Relaxed structures from a DFT study of interstitial O in amorphous In2O3

They can include metastable forms and reference structures, such as a clean host or a free molecule. Learned potentials proposed many of the starting structures, and made any amorphous part.

A periodic cell (In72O109), relaxed in r2SCAN:
181
Lattice="13.4364 0 0 0 13.4364 0 0 0 13.4364" pbc="T T T"
O 12.621 12 0.091
O 1.979 3.767 0.238
O 11.103 4.021 0.239
In 2.186 9.044 0.346
In 7.363 9.674 0.334
O 12.38 1.671 0.413
O 8.443 2.144 0.425
O 6.416 7.674 0.476
In 6.857 3.539 0.634
O 0.182 9.421 0.647
O 11.038 6.939 0.7
O 1.812 7.029 0.812
In 13.287 3.743 1.024
O 8.012 5.328 1.093
O 9.367 13.031 1.086
O 5.584 10.697 1.207
O 10.721 10.435 1.322
In 13.129 7.159 1.381
In 2.705 13.212 1.435
O 6.67 0.473 1.69
In 3.719 3.89 1.686
In 10.332 5.26 1.702
In 10.064 8.503 1.79
O 4.512 5.858 1.93
In 12.744 10.743 2.033
O 8.074 10.369 2.184
O 3.287 1.792 2.289
O 5.727 3.273 2.31
In 6.537 6.509 2.266
In 12.428 0.872 2.431
In 8.695 1.216 2.375
O 2.99 8.941 2.352
O 1.022 0.116 2.527
O 12.545 5.373 2.515
In 6.646 12.044 2.593
O 11.987 8.568 2.739
O 0.026 2.73 2.846
O 10.615 1.847 2.938
O 2.08 4.644 2.89
In 2.806 6.609 2.913
O 8.603 7.533 2.932
In 4.784 9.697 2.933
In 9.83 11.652 2.874
O 4.31 12.749 2.953
O 11.821 12.398 3.053
In 5.249 1.401 3.187
O 9.628 4.683 3.443
O 0.936 7.571 3.416
In 1.723 1.764 3.74
O 5.834 8.057 3.665
O 8.4 12.901 3.672
O 0.552 10.941 3.758
O 7.803 2.196 4.016
In 0.285 4.539 4.093
In 7.747 9.205 4.085
In 1.759 9.36 4.129
O 6.849 5.621 4.188
O 9.721 10.002 4.216
O 6.192 10.78 4.179
In 12.484 7.627 4.521
In 10.267 3.11 4.603
In 8.897 6.211 4.751
O 3.609 10.179 4.772
O 4.73 2.708 4.924
O 5.948 0.226 4.971
O 0.265 0.873 5.028
In 6.759 3.7 5.048
In 4.542 12.058 5.039
O 3.445 6.225 5.059
In 13.195 12.335 5.131
O 1.67 3.246 5.331
O 10.837 6.668 5.333
In 7.988 0.572 5.42
O 0.099 6.066 5.55
In 5.542 6.764 5.463
O 12.131 3.708 5.568
O 7.912 7.924 5.768
O 11.207 12.264 5.753
O 8.782 4.308 5.881
O 12.689 9.267 5.873
In 10.877 10.239 5.859
O 9.78 1.612 6.045
In 3.496 4.209 6.056
O 1.913 8.69 6.154
O 3.453 13.342 6.333
In 0.022 2.299 6.521
O 5.571 4.859 6.49
In 5.038 1.287 6.622
In 3.891 9.397 6.803
O 6.934 2.337 6.919
In 11.766 5.524 6.885
In 1.575 6.737 6.869
O 5.101 11.146 6.992
O 8.393 12.7 6.95
O 5.038 7.772 7.211
O 0.233 11.895 7.212
In 10.47 13.429 7.311
In 9.002 2.986 7.517
In 0.645 9.866 7.481
O 9.865 10.127 7.597
In 8.731 8.435 7.701
O 12.226 1.177 7.804
O 4.094 2.772 7.76
O 2.647 5.264 7.833
O 10.688 7.21 7.859
In 6.911 11.661 7.945
O 13.361 6.026 8.223
O 2.654 10.444 8.205
In 3.561 12.325 8.225
O 0.994 2.801 8.292
In 5.954 3.869 8.32
O 10.687 4.199 8.267
O 7.932 6.699 8.406
O 5.431 13.375 8.55
O 7.036 9.569 8.68
O 1.81 7.985 8.766
O 9.695 1.443 8.879
In 13.305 13.135 8.997
O 2.023 0.05 9.121
O 8.015 4.055 9.077
In 6.152 7.496 9.09
O 12.85 9.511 9.119
In 2.753 2.042 9.176
O 11.059 12.379 9.175
O 11.047 7.113 9.316
In 0.824 4.494 9.434
In 9.447 5.662 9.371
In 10.969 10.297 9.397
O 5.157 5.455 9.478
In 11.513 2.551 9.613
In 3.238 6.4 9.571
In 13.373 7.569 9.849
O 7.834 12.107 9.782
O 4.351 8.15 10.036
O 9.367 9.101 10.123
O 5.906 2.716 10.192
In 2.806 9.552 10.198
In 9.427 13.366 10.293
In 5.764 0.565 10.54
O 12.883 1.201 10.484
O 2.68 3.616 10.617
O 12.555 4.129 10.562
O 3.763 11.431 10.568
O 1.42 6.113 10.66
In 7.73 10.23 10.662
O 3.705 1.044 10.927
In 8.002 3.007 10.884
O 0.43 12.119 10.97
O 6.847 7.209 11.106
O 10.056 3.01 11.202
O 7.797 0.957 11.313
In 5.037 4.367 11.342
In 2.4 12.81 11.351
O 9.674 6.056 11.485
O 1.251 9.095 11.482
O 12.266 7.363 11.607
O 11.247 10.279 11.634
In 10.41 8.209 11.711
O 10.606 0.159 12.035
In 11.661 5.325 12.012
O 3.905 6.045 11.961
O 6.227 9.805 11.969
O 7.052 4.42 12.148
In 5.143 7.802 12.148
In 13.264 10.423 12.122
In 13.006 0.299 12.337
In 2.862 2.388 12.374
O 5.73 12.953 12.369
O 3.744 9.239 12.56
In 4.717 11.146 12.65
O 8.408 11.348 12.552
In 1.922 5.671 12.654
In 7.938 6.439 12.7
O 1.69 0.734 12.885
In 10.421 2.115 13.056
O 4.682 3.241 13.142
In 10.444 11.724 13.107
O 8.982 8.39 13.242
In 7.622 13.343 13.19
O 13.351 5.45 13.266
O 2.818 11.749 13.408

A periodic cell (In72O109), relaxed in HSE06:
181
Lattice="13.4364 0 0 0 13.4364 0 0 0 13.4364" pbc="T T T"
O 12.603 12.036 0.078
O 1.958 3.778 0.23
O 11.079 4.026 0.224
In 2.169 9.003 0.348
In 7.368 9.666 0.34
O 12.351 1.681 0.407
O 8.464 2.146 0.452
O 6.43 7.67 0.482
In 6.906 3.548 0.647
O 11.049 6.929 0.724
O 0.206 9.484 0.673
O 1.765 7.018 0.813
In 13.282 3.736 1.019
O 8.011 5.348 1.093
O 9.367 13.019 1.088
O 5.599 10.692 1.222
O 10.74 10.429 1.333
In 13.124 7.13 1.423
In 2.787 13.238 1.506
In 3.717 3.887 1.649
O 6.69 0.44 1.672
In 10.335 5.249 1.699
In 10.085 8.5 1.793
O 4.505 5.858 1.914
In 12.753 10.765 2.047
O 5.705 3.269 2.237
O 8.087 10.353 2.182
O 3.322 1.796 2.328
In 6.52 6.501 2.266
In 12.431 0.863 2.401
In 8.7 1.196 2.381
O 2.999 8.924 2.369
O 1.045 0.136 2.497
O 12.56 5.337 2.508
In 6.65 12.03 2.59
O 12.001 8.538 2.748
O 0.017 2.718 2.84
O 2.086 4.641 2.876
In 2.819 6.593 2.927
O 8.638 7.533 2.937
In 4.796 9.679 2.934
In 9.834 11.646 2.866
O 10.609 1.81 2.977
O 11.822 12.407 3.034
O 4.355 12.77 2.99
In 5.327 1.431 3.215
O 9.631 4.638 3.421
O 0.953 7.562 3.441
In 1.723 1.778 3.722
O 5.861 8.052 3.66
O 8.405 12.888 3.667
O 0.536 10.925 3.798
O 7.641 2.13 3.968
In 0.31 4.54 4.087
In 7.769 9.196 4.077
In 1.772 9.357 4.132
O 6.861 5.612 4.185
O 9.722 10.028 4.235
O 6.202 10.763 4.168
In 12.492 7.63 4.543
In 10.322 3.11 4.606
In 8.913 6.192 4.717
O 3.618 10.182 4.774
O 4.758 2.721 4.937
O 5.949 0.212 5.024
O 3.508 6.205 5.013
O 0.348 0.849 5.054
In 6.774 3.701 5.078
In 4.569 12.049 5.059
In 13.229 12.335 5.173
O 1.687 3.257 5.31
O 10.862 6.595 5.282
In 7.983 0.548 5.406
In 5.562 6.76 5.463
O 12.156 3.691 5.566
O 0.106 6.057 5.55
O 8.792 4.278 5.848
O 7.948 7.909 5.752
O 11.242 12.261 5.769
O 12.668 9.242 5.905
In 10.881 10.251 5.869
O 9.745 1.614 6.018
In 3.512 4.23 6.04
O 1.919 8.683 6.16
O 3.486 13.325 6.361
In 0.048 2.29 6.509
O 5.586 4.868 6.502
In 5.035 1.297 6.625
In 3.903 9.404 6.795
O 6.92 2.357 6.943
In 11.754 5.5 6.87
In 1.536 6.745 6.893
O 8.398 12.699 6.948
O 5.121 11.139 7.006
O 5.073 7.802 7.194
O 0.243 11.868 7.234
In 10.471 0.003 7.295
In 8.978 2.982 7.505
In 0.645 9.847 7.499
O 9.882 10.084 7.601
In 8.713 8.429 7.687
O 12.235 1.165 7.768
O 4.088 2.774 7.758
O 2.676 5.318 7.798
O 10.666 7.179 7.816
In 6.918 11.676 7.964
O 10.657 4.195 8.248
O 13.343 5.982 8.218
O 2.67 10.436 8.199
In 3.57 12.322 8.242
O 0.991 2.826 8.263
In 5.929 3.879 8.331
O 7.917 6.733 8.458
O 5.441 13.355 8.589
O 7.044 9.573 8.704
O 1.738 7.999 8.775
O 9.698 1.444 8.852
In 13.3 13.142 8.992
O 2.02 0.058 9.104
In 2.732 2.042 9.15
O 8.005 4.056 9.071
In 6.127 7.52 9.112
O 12.829 9.493 9.124
O 11.002 7.092 9.24
O 11.053 12.38 9.156
In 9.424 5.655 9.374
In 10.964 10.311 9.402
In 0.788 4.465 9.47
O 5.123 5.456 9.488
In 11.476 2.559 9.597
In 3.207 6.393 9.581
In 13.296 7.525 9.791
O 7.902 12.089 9.767
O 4.303 8.147 10.047
O 5.896 2.75 10.206
O 9.383 9.126 10.158
In 2.775 9.565 10.182
In 9.437 13.387 10.281
O 12.807 1.193 10.456
O 12.497 4.139 10.549
In 5.744 0.603 10.555
O 2.565 3.601 10.575
O 3.726 11.422 10.589
O 1.391 6.118 10.652
In 7.744 10.25 10.674
O 3.699 1.068 10.905
In 7.984 3.005 10.871
O 0.434 12.143 10.966
O 6.771 7.14 11.133
O 10.025 2.991 11.188
O 7.788 0.964 11.304
In 5.081 4.425 11.37
In 2.404 12.839 11.366
O 9.664 6.071 11.478
O 12.241 7.35 11.564
O 1.315 9.176 11.571
O 11.271 10.282 11.649
In 10.416 8.23 11.724
O 10.567 0.159 12.038
In 11.642 5.332 12.017
O 3.869 6.054 11.963
O 6.245 9.797 11.969
In 13.276 10.466 12.139
O 7.074 4.403 12.169
In 5.119 7.807 12.175
In 12.998 0.324 12.316
In 2.826 2.424 12.327
O 5.771 12.93 12.332
In 1.888 5.673 12.648
O 8.42 11.336 12.57
In 7.94 6.456 12.705
O 3.794 9.254 12.688
In 4.734 11.153 12.652
O 1.624 0.805 12.787
In 10.408 2.12 13.037
O 4.63 3.269 13.093
In 10.451 11.725 13.115
O 8.994 8.383 13.248
In 7.638 13.328 13.178
O 13.328 5.433 13.258
O 2.912 11.915 13.396

A periodic cell (In72O109, charge -1, net moment 1 μB), relaxed in r2SCAN:
181
Lattice="13.4364 0 0 0 13.4364 0 0 0 13.4364" pbc="T T T"
O 12.613 12.041 0.094
O 1.858 3.846 0.174
O 11.192 4.091 0.218
In 7.292 9.775 0.338
O 2.748 11.514 0.277
O 12.373 1.708 0.355
O 6.319 7.761 0.393
In 2.252 9.267 0.504
In 6.9 3.686 0.628
O 10.955 7.078 0.641
O 0.173 9.457 0.574
O 9.549 0.271 0.745
O 1.854 7.184 0.792
In 13.253 3.922 1.025
O 7.976 5.552 1.02
O 8.932 3.026 1.233
O 5.56 10.768 1.228
In 13.118 7.265 1.323
In 10.106 5.292 1.53
O 10.649 10.69 1.549
In 2.744 13.191 1.496
In 3.717 3.903 1.624
O 6.789 0.442 1.722
O 4.516 5.886 1.844
In 9.991 8.672 1.838
In 12.774 10.812 1.977
O 5.712 3.299 2.229
In 6.493 6.599 2.219
O 8.072 10.236 2.248
O 3.325 1.819 2.266
In 12.474 0.978 2.36
In 8.758 1.276 2.428
O 3.046 8.944 2.431
O 1.041 0.223 2.483
O 12.602 5.552 2.557
In 6.815 12.004 2.587
O 11.982 8.65 2.68
O 0.021 2.839 2.817
O 2.095 4.676 2.825
In 2.831 6.644 2.865
O 8.623 7.523 2.936
In 4.803 9.788 2.978
O 4.339 12.802 2.978
O 11.997 12.506 3.08
In 5.328 1.429 3.159
O 10.69 1.733 3.159
O 9.827 4.764 3.429
O 0.958 7.601 3.403
In 10.133 11.686 3.469
O 5.827 8.093 3.644
In 1.748 1.852 3.691
O 0.634 10.984 3.663
O 8.527 12.9 3.654
O 7.667 2.143 4.011
In 0.323 4.603 4.088
O 6.87 5.596 4.11
In 7.741 9.166 4.122
In 1.739 9.372 4.168
O 6.245 10.823 4.208
In 12.462 7.525 4.381
O 9.75 9.852 4.357
In 10.353 3.156 4.628
In 8.927 6.192 4.692
O 3.608 10.248 4.787
O 4.753 2.726 4.91
O 5.975 0.228 4.991
O 0.334 0.905 4.997
O 3.528 6.198 4.959
In 4.587 12.091 5.045
In 13.218 12.37 5.037
In 6.782 3.715 5.061
O 1.69 3.304 5.298
In 7.978 0.577 5.441
In 5.6 6.76 5.426
O 10.792 6.848 5.422
O 12.142 3.785 5.598
O 0.062 6.085 5.572
O 11.144 12.058 5.587
O 7.809 7.799 5.748
O 12.834 9.175 5.756
O 8.836 4.271 5.858
O 9.78 1.576 6.012
In 3.526 4.258 6.02
In 10.996 9.98 5.995
O 1.981 8.685 6.146
O 3.498 13.371 6.341
In 0.003 2.33 6.472
O 5.611 4.868 6.497
In 5.058 1.329 6.604
In 3.91 9.427 6.797
O 6.956 2.338 6.934
In 1.511 6.765 6.878
O 8.415 12.66 6.939
In 11.664 5.611 6.982
O 5.164 11.133 7.01
O 4.941 7.73 7.146
O 0.22 11.846 7.078
In 10.506 13.348 7.201
In 0.676 9.855 7.448
In 9.043 2.914 7.537
O 12.269 1.043 7.629
O 9.786 9.933 7.579
O 4.112 2.805 7.75
In 8.783 8.136 7.651
O 2.63 5.301 7.786
In 7.021 11.537 7.99
O 0.921 2.891 8.235
O 10.454 6.895 8.179
O 2.668 10.486 8.209
In 3.622 12.342 8.193
In 6.001 3.9 8.345
O 10.721 4.065 8.306
O 13.294 6.107 8.283
O 7.735 6.488 8.345
O 7.037 9.394 8.559
O 5.508 13.298 8.579
O 1.828 8.03 8.695
O 9.789 1.332 8.828
O 12.675 9.441 8.903
In 13.271 13.082 8.887
O 1.997 0.062 8.991
In 6.052 7.451 8.957
O 11.138 12.269 9.014
In 2.664 2.118 9.076
O 8.04 3.918 9.136
In 9.367 5.602 9.363
In 10.818 10.241 9.422
In 0.75 4.542 9.457
O 5.119 5.467 9.483
In 3.207 6.412 9.54
In 11.47 2.498 9.679
O 8.248 11.586 9.729
In 0.04 7.71 9.851
O 4.318 8.187 9.98
O 5.853 2.76 10.236
O 9.46 8.821 10.159
In 2.795 9.607 10.214
In 9.464 13.216 10.197
O 12.979 1.211 10.373
In 5.621 0.633 10.522
O 2.565 3.666 10.557
O 12.55 4.068 10.611
In 7.656 9.74 10.573
O 3.691 11.514 10.611
O 1.416 6.175 10.652
O 3.587 1.153 10.803
O 7.712 0.708 10.945
O 0.37 12.126 10.895
In 7.936 2.9 10.986
O 6.889 7.568 10.995
In 2.291 12.932 11.137
O 1.059 9.152 11.232
O 10.022 2.9 11.274
O 12.113 7.265 11.296
In 4.965 4.392 11.355
O 9.628 6.041 11.444
O 11.166 10.287 11.717
O 10.732 0.037 11.837
O 3.892 6.131 11.921
In 10.453 8.221 11.925
In 11.64 5.311 11.963
O 6.159 9.972 11.959
O 6.949 4.63 12.105
In 5.077 7.914 12.084
In 13.207 10.492 12.105
In 12.93 0.332 12.262
In 2.714 2.434 12.326
O 3.59 9.304 12.417
O 5.513 13.107 12.411
In 7.853 6.559 12.581
In 1.919 5.803 12.665
In 4.614 11.238 12.668
O 1.714 0.649 12.832
O 8.324 11.509 12.903
O 7.782 2.123 12.996
In 7.488 0.008 13.09
O 4.514 3.272 13.088
In 10.312 2.081 13.181
O 13.323 5.664 13.242
In 10.383 11.88 13.235
O 8.89 8.493 13.252

A periodic cell (In72O109, charge -1, net moment 1 μB), relaxed in HSE06:
181
Lattice="13.4364 0 0 0 13.4364 0 0 0 13.4364" pbc="T T T"
O 1.8 3.863 0.143
O 12.601 12.056 0.077
O 12.338 1.709 0.329
O 11.178 4.132 0.253
In 7.29 9.757 0.327
O 6.319 7.744 0.384
O 2.798 11.53 0.361
In 2.278 9.286 0.546
O 0.213 9.511 0.587
O 9.559 0.293 0.738
In 6.937 3.712 0.65
O 10.972 7.118 0.661
O 1.853 7.207 0.795
In 13.245 3.97 1.036
O 7.996 5.566 1.024
O 8.916 2.991 1.226
O 5.585 10.754 1.248
In 13.138 7.295 1.347
In 3.712 3.881 1.588
In 10.129 5.374 1.563
O 10.676 10.721 1.584
In 2.8 13.134 1.634
O 6.811 0.39 1.743
O 4.522 5.863 1.82
In 10.017 8.71 1.85
In 12.802 10.85 1.977
O 5.694 3.268 2.165
In 6.483 6.579 2.212
O 8.092 10.166 2.232
In 12.473 0.99 2.318
O 3.349 1.803 2.292
O 1.046 0.269 2.426
In 8.769 1.251 2.437
O 3.086 8.935 2.449
O 12.631 5.576 2.57
In 6.894 11.951 2.574
O 12.012 8.654 2.691
O 0.002 2.853 2.805
O 2.099 4.669 2.791
In 2.852 6.625 2.856
O 8.708 7.502 2.945
In 4.844 9.769 2.992
O 4.363 12.805 3.038
O 12.045 12.533 3.093
In 5.37 1.427 3.163
O 10.694 1.711 3.171
O 9.838 4.727 3.415
O 0.995 7.604 3.424
In 10.202 11.708 3.523
O 5.884 8.081 3.627
In 1.743 1.885 3.657
O 0.648 10.979 3.687
O 8.567 12.88 3.66
O 7.629 2.117 3.99
In 0.342 4.611 4.087
O 6.899 5.579 4.1
In 7.788 9.133 4.114
In 1.773 9.373 4.176
O 6.291 10.805 4.197
In 12.486 7.525 4.39
O 9.767 9.873 4.372
In 10.38 3.142 4.629
In 8.959 6.164 4.677
O 3.645 10.237 4.79
O 4.785 2.745 4.899
O 3.625 6.174 4.882
O 5.989 0.229 5.015
O 0.446 0.89 5.006
In 6.807 3.71 5.077
In 4.642 12.07 5.064
In 13.254 12.386 5.067
O 1.71 3.329 5.269
In 7.98 0.562 5.433
In 5.643 6.75 5.42
O 10.826 6.788 5.4
O 12.154 3.766 5.601
O 0.075 6.077 5.571
O 11.177 12.038 5.588
O 7.843 7.77 5.734
O 8.851 4.244 5.847
O 12.826 9.135 5.792
O 9.756 1.571 6.008
In 3.547 4.295 5.988
In 11.011 9.97 6.008
O 1.994 8.68 6.152
O 3.542 13.361 6.341
In 0.023 2.317 6.45
O 5.636 4.867 6.503
In 5.045 1.361 6.566
In 3.92 9.422 6.797
O 6.945 2.343 6.947
In 1.45 6.778 6.918
O 8.409 12.659 6.942
In 11.65 5.594 6.987
O 5.177 11.123 7.005
O 4.986 7.751 7.118
O 0.248 11.804 7.079
In 10.495 13.342 7.187
O 12.303 0.94 7.492
In 9.029 2.905 7.539
In 0.688 9.831 7.469
In 8.758 8.125 7.648
O 9.799 9.889 7.577
O 4.108 2.81 7.735
O 2.67 5.362 7.728
In 7.004 11.561 8.01
O 0.904 2.921 8.206
O 10.407 6.859 8.153
O 2.702 10.475 8.226
In 3.62 12.344 8.174
O 10.7 4.053 8.316
O 13.268 6.079 8.301
In 5.986 3.9 8.355
O 7.711 6.507 8.384
O 7.021 9.396 8.563
O 5.499 13.242 8.631
O 1.774 8.038 8.691
O 9.806 1.332 8.82
O 1.982 0.073 8.946
O 12.657 9.426 8.898
In 13.24 13.075 8.853
In 2.643 2.13 9.034
In 6.021 7.458 8.966
O 11.104 12.255 8.988
O 8.032 3.907 9.146
In 9.339 5.599 9.367
In 10.815 10.237 9.414
In 0.68 4.517 9.497
O 5.092 5.456 9.497
In 3.178 6.388 9.534
In 11.393 2.534 9.737
O 8.221 11.593 9.739
In 0.026 7.719 9.872
O 4.271 8.165 9.979
O 9.445 8.855 10.176
In 2.789 9.616 10.234
In 9.444 13.217 10.184
O 12.88 1.206 10.307
O 5.841 2.776 10.25
In 5.602 0.643 10.535
O 2.463 3.651 10.509
O 1.401 6.172 10.65
In 7.629 9.741 10.557
O 12.491 4.085 10.657
O 3.636 11.513 10.672
O 3.573 1.175 10.76
O 7.698 0.716 10.941
O 0.336 12.135 10.851
In 7.901 2.891 11.003
O 6.851 7.57 11.006
In 2.253 12.968 11.068
O 1.043 9.179 11.219
O 9.972 2.89 11.313
O 12.076 7.274 11.281
In 4.97 4.406 11.379
O 9.607 6.046 11.44
O 11.175 10.286 11.729
O 10.704 0.007 11.82
O 3.872 6.129 11.929
In 10.441 8.253 11.92
In 11.619 5.354 12.004
O 6.158 9.981 11.964
O 6.932 4.636 12.137
In 5.055 7.91 12.093
In 13.207 10.52 12.103
In 12.891 0.343 12.212
In 2.63 2.452 12.272
O 3.592 9.309 12.445
O 5.52 13.102 12.407
In 7.847 6.572 12.58
O 1.597 0.695 12.676
In 1.901 5.826 12.672
In 4.611 11.251 12.681
O 7.747 2.128 13.022
O 4.41 3.271 13.042
O 8.319 11.526 12.975
In 7.481 0.017 13.09
In 10.306 2.097 13.201
O 8.892 8.486 13.25
O 13.31 5.715 13.257
In 10.38 11.893 13.251

A periodic cell (In72O109, charge -2), relaxed in r2SCAN:
181
Lattice="13.4364 0 0 0 13.4364 0 0 0 13.4364" pbc="T T T"
O 1.806 3.872 0.149
O 12.606 12.01 0.089
O 11.3 4.102 0.242
In 7.275 9.783 0.334
O 2.729 11.499 0.277
O 12.357 1.647 0.359
O 6.305 7.778 0.398
In 2.253 9.283 0.522
O 0.165 9.443 0.564
O 9.484 0.324 0.68
In 7.026 3.635 0.669
O 10.912 7.015 0.673
O 1.89 7.201 0.808
In 13.306 4.011 1.083
O 7.954 5.577 1.051
O 9.038 3.113 1.245
O 5.556 10.795 1.227
In 13.108 7.302 1.315
In 10.027 5.151 1.539
In 2.724 13.198 1.462
In 3.747 3.919 1.609
O 10.63 10.685 1.555
O 6.787 0.465 1.771
In 9.982 8.642 1.839
O 4.521 5.903 1.857
In 12.764 10.809 1.968
O 3.309 1.84 2.231
O 5.737 3.297 2.235
In 6.487 6.615 2.235
O 8.056 10.217 2.246
In 12.482 0.984 2.37
In 8.779 1.338 2.393
O 3.054 8.971 2.442
O 1.039 0.237 2.461
O 12.695 5.61 2.611
In 6.879 12.01 2.572
O 11.979 8.653 2.677
O 0.023 2.852 2.828
O 2.104 4.668 2.805
In 2.827 6.648 2.864
O 8.596 7.536 2.96
In 4.807 9.818 2.976
O 4.281 12.828 2.982
In 5.281 1.421 3.116
O 12.007 12.503 3.079
O 10.711 1.706 3.19
O 0.986 7.625 3.416
O 10.005 4.883 3.522
In 10.161 11.683 3.515
O 0.648 10.999 3.638
O 8.57 12.926 3.632
In 1.754 1.85 3.677
O 5.814 8.112 3.662
O 7.878 2.246 4.063
In 0.347 4.585 4.123
O 6.893 5.602 4.121
In 7.731 9.171 4.135
In 1.742 9.394 4.185
O 6.258 10.856 4.196
In 12.484 7.472 4.344
O 9.741 9.835 4.346
In 10.3 3.151 4.626
In 8.954 6.227 4.724
O 3.618 10.279 4.79
O 6.01 0.273 4.939
O 4.779 2.732 4.898
O 3.543 6.177 4.95
O 0.352 0.894 4.978
In 4.615 12.117 5.03
In 13.226 12.355 5.047
In 6.797 3.721 5.066
O 1.706 3.29 5.298
In 8.015 0.592 5.418
In 5.606 6.754 5.429
O 10.801 6.979 5.486
O 12.122 3.783 5.614
O 0.066 6.072 5.59
O 11.163 11.974 5.592
O 12.897 9.159 5.713
O 7.798 7.801 5.77
O 8.857 4.308 5.907
O 9.811 1.566 6.044
In 3.539 4.254 6.021
In 11.017 9.852 5.967
O 2.026 8.673 6.143
O 3.534 13.384 6.336
In 13.419 2.315 6.457
O 5.623 4.866 6.506
In 5.087 1.338 6.595
In 3.943 9.441 6.781
O 6.971 2.339 6.932
In 1.516 6.766 6.885
O 8.417 12.665 6.926
In 11.653 5.604 6.989
O 5.198 11.146 6.99
O 4.944 7.727 7.142
O 0.279 11.823 7.065
In 10.523 13.308 7.184
In 0.695 9.832 7.444
O 12.309 0.948 7.549
O 9.784 9.894 7.536
In 9.064 2.9 7.559
O 4.107 2.804 7.729
In 8.777 8.107 7.681
O 2.646 5.309 7.778
In 7.043 11.537 7.999
O 0.89 2.903 8.216
O 10.439 6.854 8.207
O 2.7 10.481 8.197
In 3.637 12.344 8.186
O 10.731 4.05 8.347
O 13.285 6.097 8.293
In 6.01 3.901 8.355
O 7.723 6.459 8.37
O 7.014 9.381 8.559
O 5.518 13.284 8.592
O 1.8 8.04 8.687
O 9.848 1.321 8.833
O 12.638 9.424 8.86
In 13.277 13.065 8.873
O 1.998 0.06 8.97
In 2.643 2.126 9.047
In 6.035 7.434 8.96
O 11.163 12.247 8.988
O 8.046 3.875 9.169
In 9.353 5.567 9.399
In 10.775 10.237 9.394
In 0.701 4.527 9.483
O 5.115 5.458 9.497
In 3.194 6.381 9.557
O 8.366 11.494 9.684
In 11.436 2.511 9.759
In 0.018 7.715 9.838
O 4.297 8.169 9.975
O 9.445 8.778 10.129
O 5.809 2.769 10.209
In 2.786 9.601 10.201
In 9.49 13.19 10.182
O 12.97 1.214 10.36
In 5.605 0.649 10.54
O 2.478 3.659 10.524
In 7.647 9.709 10.566
O 3.671 11.507 10.604
O 12.514 4.089 10.669
O 1.398 6.184 10.655
O 7.712 0.619 10.831
O 3.563 1.172 10.785
O 0.365 12.126 10.885
In 7.886 2.821 11.013
O 6.881 7.568 10.998
In 2.286 12.942 11.121
O 1.038 9.165 11.202
O 9.97 2.858 11.334
O 12.118 7.309 11.319
In 5.017 4.397 11.396
O 9.635 6.047 11.467
O 11.136 10.283 11.699
O 10.756 13.405 11.815
O 3.891 6.13 11.908
In 10.429 8.228 11.912
O 6.149 9.969 11.946
In 11.654 5.375 12.024
O 6.973 4.665 12.123
In 5.069 7.913 12.084
In 13.18 10.483 12.089
In 12.909 0.31 12.252
In 2.653 2.455 12.299
O 3.574 9.295 12.41
O 5.466 13.081 12.399
In 7.848 6.564 12.599
In 1.928 5.833 12.668
In 4.594 11.225 12.659
O 1.708 0.642 12.825
O 7.289 2.069 12.858
O 8.289 11.527 12.934
In 7.446 0.037 13.061
O 4.41 3.307 13.072
In 10.341 2.138 13.246
O 8.879 8.502 13.245
In 10.353 11.884 13.245
O 13.343 5.752 13.263
